Relaxed point defects in BaGa4Se7 (Pmn21)

Each is one defect in a periodic cell, named by the atoms that it adds and removes. Nearby atoms may have rearranged, and its site needn't be the most stable one. Unless it was free, the lattice is the bulk crystal's, which may come from another functional.

Ba in place of one Se atom (Ba9Ga32Se55, charge +4), relaxed in r2SCAN+rVV10:
96
Lattice="0 -13.018 0 0 -6.509 12.432 -15.3865 0 0" pbc="T T T"
Ba -0.003 -4.285 0.043
Se -13.742 -8.059 0.128
Se -1.645 -8.025 0.119
Se -7.698 -4.149 0.081
Se -10.035 -7.423 0.412
Se -5.356 -7.417 0.416
Ga -12.17 -7.196 1.724
Ga -3.22 -7.173 1.717
Ga -13.622 -14.042 2.368
Ga -1.761 -14.042 2.369
Ga -11.509 -11.086 2.428
Ga -3.872 -11.082 2.426
Ga -11.494 -4.172 2.431
Ga -3.898 -4.161 2.431
Se -13.459 -5.502 2.826
Se -1.931 -5.486 2.831
Se -9.443 -5.151 3.047
Se -5.945 -5.149 3.049
Se -9.401 -11.92 3.091
Se -5.98 -11.912 3.09
Se -13.719 -11.705 3.052
Se -1.663 -11.705 3.053
Se -11.473 -1.887 3.145
Se -3.913 -1.878 3.146
Se -11.234 -8.817 3.245
Se -4.124 -8.811 3.244
Ba -0.017 -8.443 3.172
Se -15.385 -2.424 3.159
Ba -7.695 -2.144 3.169
Ba -7.688 -8.893 3.301
Ga -9.572 -5.406 5.42
Ga -5.812 -5.403 5.421
Ga -9.532 -11.956 5.497
Ga -5.851 -11.95 5.497
Ga -11.547 -15.061 5.605
Ga -3.841 -15.056 5.606
Ga -11.478 -8.633 5.67
Ga -3.903 -8.629 5.673
Se -13.686 -7.881 6.077
Se -1.7 -7.868 6.086
Se -11.701 -4.428 6.149
Se -9.422 -14.234 6.194
Se -5.966 -14.227 6.193
Se -9.408 -7.651 6.215
Se -5.975 -7.648 6.212
Se -3.685 -4.422 6.151
Se -7.693 -4.128 6.153
Se -13.671 -14.244 6.265
Se -1.717 -14.24 6.266
Se -11.653 -10.995 6.273
Se -3.732 -10.99 6.277
Se -7.694 -10.657 6.292
Ba -0.002 -4.203 6.417
Ba 0 -11.139 6.681
Ga -13.574 -7.714 8.504
Ga -1.812 -7.71 8.512
Ga -11.525 -4.552 8.594
Ga -3.86 -4.546 8.596
Ga -13.528 -14.176 8.658
Ga -1.859 -14.174 8.66
Ga -11.541 -11.026 8.733
Ga -3.846 -11.025 8.738
Ba -7.693 -15.361 8.979
Se -13.658 -5.424 9.161
Se -1.73 -5.423 9.167
Se -9.397 -5.346 9.21
Se -5.985 -5.346 9.21
Se -11.385 -15.208 9.296
Se -4.003 -15.202 9.296
Se -9.415 -11.892 9.331
Se -5.972 -11.894 9.332
Se -11.44 -8.623 9.265
Se -3.947 -8.621 9.268
Se 0.001 -8.988 9.361
Ba -7.693 -8.722 9.358
Se 0 -15.465 9.451
Se -13.6 -11.95 9.485
Se -1.787 -11.949 9.487
Ga -9.438 -18.345 11.613
Ga -5.936 -18.337 11.612
Ga -11.654 -15.327 11.668
Ga -3.731 -15.311 11.668
Ga -9.611 -11.792 11.682
Ga -5.785 -11.791 11.683
Ga -11.501 -8.357 11.724
Ga -3.886 -8.355 11.726
Ba 0.001 -17.791 12.071
Se -7.69 -16.849 12.323
Se -9.35 -7.605 12.344
Se -6.033 -7.595 12.346
Se -11.62 -17.61 12.394
Se -3.752 -17.597 12.394
Se -11.647 -10.688 12.411
Se -3.747 -10.687 12.412
Se -13.689 -7.708 12.399
Se -1.698 -7.705 12.4

Ba in place of one Se atom (Ba9Ga32Se55, charge -2), relaxed in r2SCAN+rVV10:
96
Lattice="0 -13.018 0 0 -6.509 12.432 -15.3865 0 0" pbc="T T T"
Ba -0.011 -10.739 0.003
Se -7.665 -10.575 0.015
Se -13.664 -1.231 0.011
Ba -0.005 -4.231 0.085
Se -7.695 -4.073 0.067
Se -9.43 -1.127 0.1
Ga -1.861 -14.062 2.319
Ga -13.533 -7.58 2.26
Ga -1.882 -7.583 2.345
Ga -13.547 -14.128 2.386
Ga -3.832 -10.926 2.411
Ga -11.466 -10.791 2.401
Ga -11.555 -4.517 2.416
Ga -3.829 -4.38 2.434
Se -13.655 -11.779 2.971
Se -5.928 -11.806 3.03
Se -1.716 -11.789 3.022
Se -11.456 -8.471 3.015
Se -13.702 -5.316 3.014
Se -0.01 -8.846 3.102
Se -3.992 -8.578 3.107
Se -9.41 -5.276 3.099
Se -1.742 -5.312 3.063
Se -5.958 -5.152 3.059
Se -0.053 -2.351 3.14
Se -3.957 -2.025 3.084
Se -9.442 -11.712 3.161
Ba -7.753 -8.72 3.193
Se -11.452 -2.174 3.164
Ba -7.869 -2.097 3.29
Ga -5.674 -11.952 5.404
Ga -5.777 -5.298 5.44
Ga -3.8 -15.013 5.544
Ga -9.426 -5.622 5.508
Ga -11.395 -15.578 5.645
Ga -3.919 -8.535 5.582
Ba -12.132 -12.341 5.691
Ga -11.556 -9.187 5.658
Ga -9.455 -11.166 5.812
Se -5.939 -14.191 6.149
Se -13.689 -14.978 6.183
Se -9.555 -14.261 6.211
Se -1.698 -14.15 6.182
Se -3.601 -10.889 6.22
Se -9.415 -7.883 6.153
Se -13.666 -7.785 6.22
Se -1.8 -7.666 6.203
Se -5.96 -7.533 6.169
Se -3.651 -4.342 6.205
Se -7.688 -4.108 6.217
Ba -0.275 -10.545 6.326
Se -7.214 -10.44 6.258
Se -11.607 -4.851 6.25
Ba -0.072 -4.692 6.319
Ga -11.311 -10.699 8.149
Ga -13.646 -14.296 8.513
Ga -1.868 -14.089 8.574
Ga -13.528 -7.653 8.569
Ga -1.867 -7.642 8.618
Ga -3.833 -17.435 8.662
Se -13.65 -11.96 8.7
Ga -3.815 -10.986 8.705
Ga -11.566 -4.575 8.713
Se -5.972 -5.217 9.242
Se -11.487 -15.199 9.286
Ba -7.868 -15.113 9.281
Se -3.997 -15.074 9.296
Se -9.368 -11.807 9.302
Se -5.957 -11.77 9.294
Se -1.703 -11.836 9.33
Ba -7.776 -8.733 9.327
Se -3.991 -8.611 9.3
Se -13.704 -5.375 9.324
Se -1.766 -5.376 9.333
Se -9.392 -5.276 9.342
Se -0.128 -15.497 9.373
Se -0.017 -8.927 9.405
Se -11.409 -8.498 9.437
Ga -5.844 -18.381 11.628
Ga -9.505 -11.899 11.64
Ga -9.517 -18.408 11.738
Ga -11.545 -15.066 11.743
Ga -5.858 -11.861 11.686
Ga -3.898 -15.014 11.756
Ga -11.511 -8.524 11.828
Ga -3.888 -8.512 11.759
Se -13.691 -14.208 12.288
Se -9.431 -14.195 12.344
Se -11.668 -17.425 12.391
Se -3.729 -17.378 12.389
Se -1.769 -14.202 12.389
Se -5.984 -14.13 12.408
Se -11.644 -10.919 12.397
Se -3.72 -10.869 12.413
Se -1.751 -7.691 12.363
Se -5.991 -7.63 12.351

Ba in place of one Se atom (Ba9Ga32Se55, charge +3, atomic moments summing to 0.6 μB), loosely relaxed in r2SCAN+rVV10:
96
Lattice="0 -13.018 0 0 -6.509 12.432 -15.3865 0 0" pbc="T T T"
Se -11.636 -4.28 0.035
Se -13.648 -7.935 0.078
Ba 0 -4.293 0.11
Se -7.675 -4.155 0.073
Se -1.601 -8.067 0.174
Se -9.682 -7.601 0.2
Se -5.322 -7.423 0.403
Ga -12.007 -6.868 1.588
Ga -3.187 -7.236 1.774
Ga -13.645 -14.052 2.378
Ga -1.804 -13.988 2.373
Ga -3.9 -11.064 2.429
Ga -11.531 -11.023 2.432
Ga -3.904 -4.189 2.431
Ga -11.622 -4.215 2.515
Se -1.953 -5.511 2.869
Se -13.74 -11.706 3.027
Se -13.673 -5.352 2.971
Se -9.429 -11.876 3.088
Se -6.007 -11.931 3.078
Se -1.693 -11.665 3.06
Ba -15.015 -8.374 3.133
Se -9.51 -5.153 3.065
Se -5.973 -5.147 3.05
Se -3.945 -1.895 3.136
Se -4.265 -8.807 3.242
Se -11.462 -8.73 3.204
Se -0.06 -2.381 3.165
Ba -7.718 -2.155 3.163
Se -11.495 -1.89 3.154
Ba -7.783 -8.865 3.277
Ga -9.573 -5.404 5.434
Ga -5.827 -5.404 5.424
Ga -5.86 -11.96 5.48
Ga -9.543 -11.945 5.495
Ga -3.861 -15.055 5.597
Ga -11.553 -15.049 5.61
Ga -11.461 -8.633 5.638
Ga -3.906 -8.639 5.65
Se -1.686 -7.905 6.042
Se -13.654 -7.871 6.142
Se -3.7 -4.42 6.141
Se -1.726 -14.256 6.249
Se -9.417 -14.226 6.182
Se -5.976 -14.224 6.217
Se -9.399 -7.657 6.208
Se -5.967 -7.646 6.228
Se -11.694 -4.419 6.173
Se -7.701 -4.122 6.175
Se -13.678 -14.241 6.268
Se -11.659 -10.988 6.264
Se -3.738 -11.002 6.266
Se -7.693 -10.653 6.274
Ba -15.348 -4.235 6.328
Ba -0.03 -11.134 6.656
Ga -1.81 -7.715 8.466
Ga -1.861 -14.187 8.64
Ga -13.572 -7.716 8.559
Ga -3.861 -4.552 8.586
Ga -11.541 -4.543 8.618
Ga -13.533 -14.177 8.668
Ga -11.553 -11.024 8.729
Ga -3.85 -11.04 8.721
Ba -7.751 -15.343 9.057
Se -1.725 -5.429 9.131
Se -3.939 -8.634 9.246
Se -13.674 -5.419 9.175
Se -9.416 -5.356 9.229
Se -5.988 -5.342 9.206
Se -11.392 -15.206 9.29
Se -3.994 -15.213 9.306
Se -9.421 -11.858 9.323
Se -5.973 -11.9 9.334
Se -11.444 -8.635 9.298
Se -0.007 -15.476 9.432
Se -0.019 -8.991 9.37
Ba -7.697 -8.745 9.374
Se -1.792 -11.963 9.478
Se -13.622 -11.936 9.455
Ga -9.453 -18.377 11.633
Ga -5.913 -18.384 11.604
Ga -11.573 -15.279 11.691
Ga -3.69 -15.315 11.677
Ga -9.56 -11.877 11.696
Ga -5.759 -11.799 11.686
Ga -3.862 -8.378 11.704
Ga -11.493 -8.449 11.765
Ba -15.372 -17.771 12.075
Se -7.662 -16.929 12.334
Se -6.009 -7.638 12.33
Se -11.626 -17.581 12.399
Se -3.745 -17.605 12.397
Se -3.715 -10.701 12.409
Se -13.673 -7.742 12.41
Se -1.699 -7.686 12.404
Se -9.352 -7.638 12.368

Ba in place of one Se atom (Ba9Ga32Se55, charge +1, atomic moments summing to 0.7 μB), relaxed in r2SCAN+rVV10:
96
Lattice="0 -13.018 0 0 -6.509 12.432 -15.3865 0 0" pbc="T T T"
Se -9.372 -1.102 0
Ba -15.363 -4.255 0.15
Se -11.663 -4.337 0.121
Se -13.658 -1.071 0.082
Ga -1.826 -14.136 2.299
Ga -11.42 -10.908 2.346
Ga -1.785 -7.606 2.288
Ga -3.76 -10.953 2.386
Ga -13.494 -7.659 2.406
Ga -3.825 -4.441 2.39
Ga -13.495 -14.052 2.48
Ga -11.555 -4.541 2.634
Se -9.213 -11.646 2.808
Se -1.646 -11.858 2.98
Se -5.895 -11.765 2.962
Se -11.282 -8.564 2.969
Se -3.896 -8.589 3.039
Se -1.713 -5.327 3.02
Se -5.978 -5.181 3.015
Se -3.938 -2.077 3.044
Se -15.368 -8.972 3.068
Ba -7.525 -8.539 3.063
Se -9.357 -5.312 3.077
Se -11.394 -2.133 3.111
Ba -7.715 -2.085 3.116
Se -13.681 -5.426 3.211
Se -15.356 -2.366 3.158
Se -13.315 -11.861 3.467
Ga -9.487 -11.269 5.126
Ga -5.809 -11.879 5.338
Ga -10.96 -9.079 5.36
Ga -5.851 -5.267 5.407
Ga -11.446 -15.08 5.54
Ga -3.878 -15.005 5.498
Ga -3.824 -8.424 5.493
Ga -9.46 -5.401 5.463
Se -5.973 -14.116 6.115
Se -9.568 -13.705 6.088
Se -1.653 -7.701 6.139
Se -5.914 -7.539 6.11
Se -11.572 -4.404 6.145
Se -13.705 -14.485 6.235
Se -1.755 -14.193 6.165
Ba -0.535 -10.873 6.211
Se -3.783 -10.801 6.178
Se -7.522 -10.502 6.184
Se -13.251 -8.738 6.173
Se -3.724 -4.336 6.165
Ba -0.212 -4.349 6.193
Se -7.705 -3.962 6.196
Se -9.317 -7.622 6.267
Ba -12.117 -11.846 6.778
Ga -13.492 -7.851 8.423
Ga -1.873 -7.667 8.535
Ga -3.877 -17.513 8.623
Ga -1.968 -14.142 8.558
Ga -3.964 -10.984 8.636
Ga -11.61 -4.568 8.591
Ga -13.713 -14.357 8.682
Se -13.756 -5.519 8.918
Se -6.105 -11.786 9.244
Se -9.462 -5.296 9.239
Se -6.003 -5.325 9.197
Se -0.206 -15.6 9.322
Se -11.528 -15.217 9.298
Ba -7.688 -15.214 9.335
Se -4.057 -15.158 9.29
Se -14.023 -12.038 9.251
Se -1.887 -11.887 9.298
Se -9.675 -11.836 9.306
Se -0.028 -8.973 9.307
Ba -7.784 -8.715 9.346
Se -4.006 -8.621 9.269
Se -1.805 -5.419 9.287
Se -11.439 -8.609 9.454
Ga -11.889 -11.032 10.02
Ga -9.526 -18.384 11.628
Ga -5.833 -18.431 11.583
Ga -5.855 -11.885 11.631
Ga -3.866 -15.053 11.749
Ga -9.502 -11.938 11.73
Ga -3.86 -8.559 11.729
Ga -11.523 -15.08 11.767
Ga -11.525 -8.399 11.903
Se -11.708 -17.453 12.345
Se -7.652 -17.068 12.311
Se -9.39 -14.227 12.346
Se -1.721 -14.228 12.328
Se -1.714 -7.76 12.345
Se -3.715 -17.419 12.359
Ba -0.064 -17.275 12.389
Se -13.615 -14.198 12.417
Se -5.959 -14.147 12.378
Se -3.726 -10.918 12.365
Se -7.697 -10.579 12.423
Se -5.96 -7.664 12.351

Ba in place of one Se atom (Ba9Ga32Se55, charge -1, atomic moments summing to 0.6 μB), relaxed in r2SCAN+rVV10:
96
Lattice="0 -13.018 0 0 -6.509 12.432 -15.3865 0 0" pbc="T T T"
Se -9.445 -1.154 0.043
Se -7.699 -10.62 0.083
Ba -0.06 -4.227 0.116
Se -7.676 -4.084 0.066
Ga -13.549 -14.143 2.299
Ga -1.867 -14.043 2.33
Ga -11.51 -10.771 2.347
Ga -13.561 -7.553 2.28
Ga -3.868 -10.918 2.432
Ga -1.909 -7.583 2.357
Ga -11.553 -4.516 2.398
Ga -3.826 -4.386 2.449
Se -13.716 -11.777 2.833
Se -1.749 -11.776 3.046
Se -13.706 -5.283 3.008
Se -5.96 -11.807 3.065
Se -0.027 -8.84 3.098
Se -4.022 -8.57 3.119
Se -11.518 -8.492 3.089
Se -9.418 -5.294 3.085
Se -1.741 -5.315 3.082
Se -5.948 -5.191 3.068
Se -0.047 -2.338 3.121
Se -11.434 -2.153 3.118
Se -3.958 -2.034 3.095
Se -9.569 -11.67 3.336
Ba -7.811 -8.766 3.25
Ba -7.789 -2.169 3.254
Ba -12.136 -12.347 5.448
Ga -5.669 -11.973 5.432
Ga -9.446 -5.659 5.49
Ga -5.794 -5.335 5.451
Ga -11.391 -15.56 5.591
Ga -3.807 -15.04 5.553
Ga -3.941 -8.545 5.591
Ga -11.721 -9.068 5.71
Ga -9.377 -11.519 6.127
Se -9.488 -7.927 6.14
Se -13.665 -14.928 6.151
Se -9.497 -14.3 6.196
Se -5.94 -14.211 6.172
Se -1.696 -14.185 6.171
Se -3.602 -10.894 6.227
Se -13.734 -7.644 6.212
Se -5.996 -7.573 6.194
Se -1.845 -7.622 6.209
Se -11.603 -4.814 6.233
Se -3.681 -4.366 6.226
Se -7.708 -4.156 6.221
Se -7.254 -10.483 6.301
Ba -0.259 -10.46 6.274
Ba -0.114 -4.602 6.323
Ga -11.188 -10.78 8.09
Ga -13.555 -14.228 8.464
Se -13.471 -11.853 8.543
Ga -1.843 -14.077 8.559
Ga -13.537 -7.616 8.568
Ga -1.86 -7.598 8.626
Ga -11.555 -17.557 8.696
Ga -3.829 -17.423 8.688
Ga -3.758 -10.964 8.713
Se -11.441 -15.163 9.284
Ba -7.808 -15.159 9.342
Se -3.964 -15.062 9.302
Se -9.316 -11.809 9.339
Se -5.896 -11.768 9.304
Se -1.637 -11.825 9.309
Se -11.403 -8.558 9.326
Se -3.969 -8.595 9.315
Se -13.677 -5.348 9.344
Se -9.391 -5.268 9.322
Se -1.739 -5.325 9.342
Se -5.969 -5.207 9.281
Se -0.037 -15.394 9.372
Se -0.015 -8.902 9.389
Ba -7.722 -8.713 9.369
Ga -9.527 -18.427 11.708
Ga -5.858 -18.382 11.669
Ga -11.556 -15.047 11.74
Ga -9.497 -11.92 11.694
Ga -5.835 -11.88 11.691
Ga -11.507 -8.581 11.746
Ga -3.904 -15.016 11.762
Ga -3.884 -8.512 11.772
Se -13.695 -14.197 12.305
Se -11.667 -17.42 12.361
Se -3.748 -17.376 12.412
Ba -0.058 -17.225 12.415
Se -9.439 -14.212 12.38
Se -1.784 -14.189 12.399
Se -6.001 -14.149 12.4
Se -11.645 -10.954 12.372
Se -3.711 -10.871 12.427
Se -13.655 -7.792 12.365
Se -1.753 -7.675 12.372
Se -5.989 -7.639 12.375

Ga in place of one Se atom (Ba8Ga33Se55, charge +1), loosely relaxed in r2SCAN+rVV10:
96
Lattice="0 -13.018 0 0 -6.509 12.432 -15.3865 0 0" pbc="T T T"
Ba -15.245 -10.747 0.026
Se -7.712 -10.579 0.001
Ba -15.355 -4.287 0.048
Se -7.999 -4.588 0.073
Ga -8.126 -6.537 1.685
Ga -1.864 -14.14 2.301
Ga -13.582 -14.022 2.334
Ga -1.864 -7.635 2.296
Ga -3.787 -11.008 2.408
Ga -11.522 -10.867 2.407
Ga -13.543 -7.586 2.352
Ga -3.843 -4.475 2.37
Ga -11.747 -4.316 2.434
Se -1.679 -11.871 3.005
Se -13.637 -11.738 3.012
Se -1.761 -5.361 3
Se -5.854 -11.997 3.069
Se -9.47 -11.874 3.061
Se -0.007 -8.891 3.108
Se -3.981 -8.656 3.07
Se -11.372 -8.516 3.087
Se -13.729 -5.344 3.148
Se -5.995 -5.238 3.059
Se -15.382 -2.369 3.096
Se -3.968 -2.138 3.069
Se -11.496 -2 3.087
Se -9.575 -4.916 3.195
Ba -7.669 -2.077 3.162
Ba -7.509 -9.25 3.395
Ga -3.832 -15.178 5.524
Ga -11.548 -15.091 5.548
Ga -9.587 -11.978 5.453
Ga -5.799 -12.005 5.473
Ga -11.518 -8.561 5.541
Ga -3.83 -8.631 5.535
Ga -5.85 -5.491 5.455
Ga -9.584 -5.424 5.557
Se -9.412 -14.252 6.123
Se -1.721 -14.32 6.139
Se -5.955 -7.763 6.14
Se -1.715 -7.794 6.149
Se -9.372 -7.721 6.1
Se -5.936 -14.278 6.162
Se -13.655 -14.247 6.177
Se -3.708 -10.99 6.194
Se -11.667 -10.927 6.182
Se -13.641 -7.745 6.172
Se -3.72 -4.524 6.161
Se -7.675 -4.155 6.206
Ba -15.364 -10.817 6.267
Se -7.696 -10.781 6.293
Se -11.685 -4.421 6.265
Ba -15.354 -4.305 6.308
Ga -1.837 -14.159 8.528
Ga -1.841 -7.65 8.548
Ga -13.495 -14.132 8.569
Ga -11.588 -10.98 8.645
Ga -13.53 -7.612 8.565
Ga -3.812 -4.535 8.628
Ga -11.568 -17.433 8.743
Ga -3.841 -10.981 8.661
Ba -7.596 -15.315 9.127
Se -6.036 -11.709 9.226
Ba -7.775 -8.606 9.231
Se -15.358 -15.419 9.336
Se -3.948 -15.186 9.254
Se -11.36 -15.073 9.326
Se -13.687 -11.86 9.258
Se -1.748 -11.893 9.273
Se -9.484 -11.84 9.294
Se -15.37 -8.929 9.325
Se -11.421 -8.622 9.303
Se -3.969 -8.62 9.277
Se -1.7 -5.377 9.25
Se -13.659 -5.349 9.316
Se -9.435 -5.286 9.279
Se -5.96 -5.333 9.255
Ga -9.979 -12.371 11.588
Ga -5.914 -12.01 11.57
Ga -5.908 -18.459 11.662
Ga -9.559 -18.378 11.679
Ga -3.863 -15.175 11.705
Ga -3.934 -8.595 11.738
Ga -11.305 -14.586 11.814
Ga -11.561 -8.509 11.762
Se -6.003 -14.286 12.235
Se -1.758 -14.322 12.345
Se -6.086 -7.768 12.305
Se -1.792 -7.819 12.349
Se -3.76 -17.536 12.382
Se -11.495 -17.066 12.41
Se -13.618 -14.164 12.396
Se -3.86 -10.971 12.362
Se -11.804 -10.861 12.425
Se -9.448 -7.655 12.377
Se -13.67 -7.621 12.367

Ga in place of one Se atom (Ba8Ga33Se55, charge +3), loosely relaxed in r2SCAN+rVV10:
96
Lattice="0 -13.018 0 0 -6.509 12.432 -15.3865 0 0" pbc="T T T"
Se -13.719 -7.898 0.005
Se -1.67 -7.888 0.002
Ba -15.385 -4.244 0.025
Se -7.695 -4.149 0.031
Ga -13.156 -7.42 2.197
Ga -2.24 -7.407 2.188
Ga -13.564 -14.031 2.369
Ga -1.814 -14.024 2.37
Ga -11.559 -11.027 2.407
Ga -3.828 -11.021 2.402
Ga -11.515 -4.331 2.439
Ga -3.87 -4.319 2.438
Se -13.731 -11.718 3.029
Se -1.656 -11.709 3.029
Se -13.665 -5.296 3.035
Se -1.721 -5.289 3.029
Se -9.427 -11.784 3.068
Se -5.959 -11.778 3.066
Se -11.349 -8.654 3.102
Ba -7.694 -8.72 3.136
Se -4.038 -8.648 3.099
Se -9.441 -5.238 3.062
Se -5.945 -5.225 3.06
Se -11.45 -1.995 3.124
Se -3.931 -1.983 3.122
Se -15.384 -2.337 3.156
Ba -7.696 -2.167 3.167
Ga -15.379 -7.912 4.184
Ga -9.556 -5.37 5.45
Ga -5.829 -5.364 5.447
Ga -9.534 -11.914 5.467
Ga -5.847 -11.909 5.465
Ga -11.461 -8.613 5.549
Ga -3.921 -8.601 5.548
Ga -11.506 -15.043 5.593
Ga -3.879 -15.036 5.59
Se -13.654 -7.8 6.112
Se -1.732 -7.774 6.105
Se -13.642 -14.216 6.226
Se -9.403 -14.178 6.196
Se -5.982 -14.171 6.194
Se -1.743 -14.211 6.227
Se -11.675 -10.946 6.204
Se -3.707 -10.935 6.204
Se -7.692 -10.595 6.219
Se -9.423 -7.645 6.179
Se -5.961 -7.637 6.178
Se -11.691 -4.398 6.188
Se -3.698 -4.391 6.187
Se -7.695 -4.096 6.221
Ba -0.001 -4.098 6.372
Ba 0 -11.155 6.475
Ga -11.521 -17.495 8.639
Ga -3.868 -17.493 8.638
Ga -13.517 -14.134 8.622
Ga -1.87 -14.133 8.623
Ga -13.568 -7.637 8.62
Ga -1.815 -7.633 8.615
Ga -11.558 -10.976 8.671
Ga -3.827 -10.972 8.671
Se -13.682 -5.345 9.171
Se -1.708 -5.343 9.174
Se -11.417 -15.145 9.329
Se -3.971 -15.143 9.325
Se -9.433 -11.784 9.288
Se -5.951 -11.782 9.287
Se -0.001 -8.989 9.291
Se -11.442 -8.598 9.283
Se -3.941 -8.593 9.279
Se -9.413 -5.312 9.255
Se -5.976 -5.312 9.253
Se 0 -15.401 9.414
Ba -7.696 -15.245 9.384
Se -13.633 -11.882 9.38
Se -1.755 -11.883 9.383
Ba -7.693 -8.752 9.388
Ga -9.522 -18.455 11.649
Ga -5.864 -18.453 11.646
Ga -9.554 -11.927 11.678
Ga -5.832 -11.922 11.678
Ga -11.512 -15.157 11.774
Ga -3.875 -15.153 11.769
Ga -11.51 -8.556 11.763
Ga -3.874 -8.547 11.759
Ba 0 -17.651 12.226
Se -11.66 -17.508 12.389
Se -3.726 -17.505 12.385
Se -7.693 -17.14 12.423
Se -9.454 -14.199 12.417
Se -5.932 -14.193 12.417
Se -11.68 -10.914 12.429
Se -3.708 -10.905 12.428
Se -13.653 -7.747 12.4
Se -9.401 -7.709 12.371
Se -5.984 -7.704 12.372
Se -1.73 -7.741 12.401

Ga in place of one Se atom (Ba8Ga33Se55, charge -1), relaxed in r2SCAN+rVV10:
96
Lattice="0 -13.018 0 0 -6.509 12.432 -15.3865 0 0" pbc="T T T"
Se -13.655 -1.228 0.005
Ba -15.338 -10.84 0.073
Se -9.414 -7.69 0.057
Se -11.635 -4.39 0.068
Ba -15.356 -4.3 0.103
Se -7.649 -4.109 0.084
Ga -13.538 -7.644 2.317
Ga -1.854 -7.645 2.318
Ga -13.522 -14.094 2.39
Ga -1.831 -14.144 2.351
Ga -11.496 -10.971 2.43
Ga -3.814 -10.986 2.411
Ga -3.839 -4.484 2.422
Ga -11.576 -4.45 2.504
Se -1.706 -11.866 3.035
Se -9.372 -11.843 2.985
Se -5.937 -11.818 3.025
Se -1.725 -5.365 3.021
Se -13.631 -11.811 3.058
Se -0.008 -8.907 3.14
Se -11.455 -8.614 3.077
Se -3.97 -8.626 3.068
Se -13.686 -5.372 3.053
Se -9.472 -5.302 3.136
Se -5.959 -5.313 3.053
Se -11.425 -2.088 3.14
Se -3.956 -2.124 3.059
Ba -7.808 -8.812 3.23
Se -15.354 -2.382 3.185
Ba -7.684 -2.269 3.169
Ga -9.583 -11.971 5.419
Ga -5.822 -11.955 5.42
Ga -5.881 -5.47 5.446
Ga -3.808 -15.104 5.511
Ga -11.836 -8.926 5.521
Ga -3.926 -8.612 5.538
Ga -9.681 -5.53 5.519
Ga -11.379 -14.981 5.599
Se -9.195 -14.287 6.071
Se -1.665 -14.302 6.09
Se -5.905 -14.237 6.149
Se -6.044 -7.744 6.131
Se -13.146 -13.399 6.242
Se -3.691 -10.964 6.175
Se -7.671 -10.692 6.186
Se -9.688 -7.824 6.184
Se -1.819 -7.716 6.169
Se -13.721 -7.549 6.203
Se -3.758 -4.452 6.176
Ba -0.093 -4.514 6.215
Se -11.789 -4.286 6.249
Se -7.762 -4.253 6.242
Ga -11.641 -11.236 6.337
Ba -15.373 -10.563 6.379
Ga -1.795 -14.108 8.467
Ga -3.84 -17.447 8.632
Ga -13.473 -13.902 8.637
Ga -3.823 -10.974 8.637
Ga -13.517 -7.583 8.581
Ga -1.87 -7.585 8.572
Ga -11.616 -17.414 8.709
Ga -11.607 -10.991 8.695
Se -15.258 -15.402 9.086
Se -1.706 -11.849 9.233
Se -9.465 -5.234 9.25
Se -5.971 -5.232 9.24
Se -11.398 -15.057 9.333
Se -3.906 -15.083 9.269
Se -5.974 -11.743 9.257
Ba -7.821 -8.769 9.302
Se -3.966 -8.604 9.298
Se -1.736 -5.306 9.273
Ba -7.749 -15.158 9.355
Se -9.436 -11.805 9.427
Se -0.013 -8.851 9.366
Se -11.441 -8.598 9.381
Se -13.684 -5.334 9.363
Se -13.693 -11.778 9.61
Ga -9.532 -18.415 11.644
Ga -5.829 -18.412 11.625
Ga -5.833 -11.904 11.648
Ga -3.847 -15.063 11.728
Ga -11.502 -15.065 11.799
Ga -9.513 -11.914 11.783
Ga -3.859 -8.567 11.76
Ga -11.517 -8.538 11.809
Se -5.954 -14.183 12.343
Se -5.967 -7.668 12.334
Se -11.644 -17.435 12.401
Se -3.712 -17.428 12.381
Se -7.676 -17.112 12.392
Se -13.667 -14.298 12.369
Se -1.703 -14.276 12.352
Se -3.711 -10.936 12.395
Se -1.716 -7.773 12.39
Se -9.39 -7.667 12.37
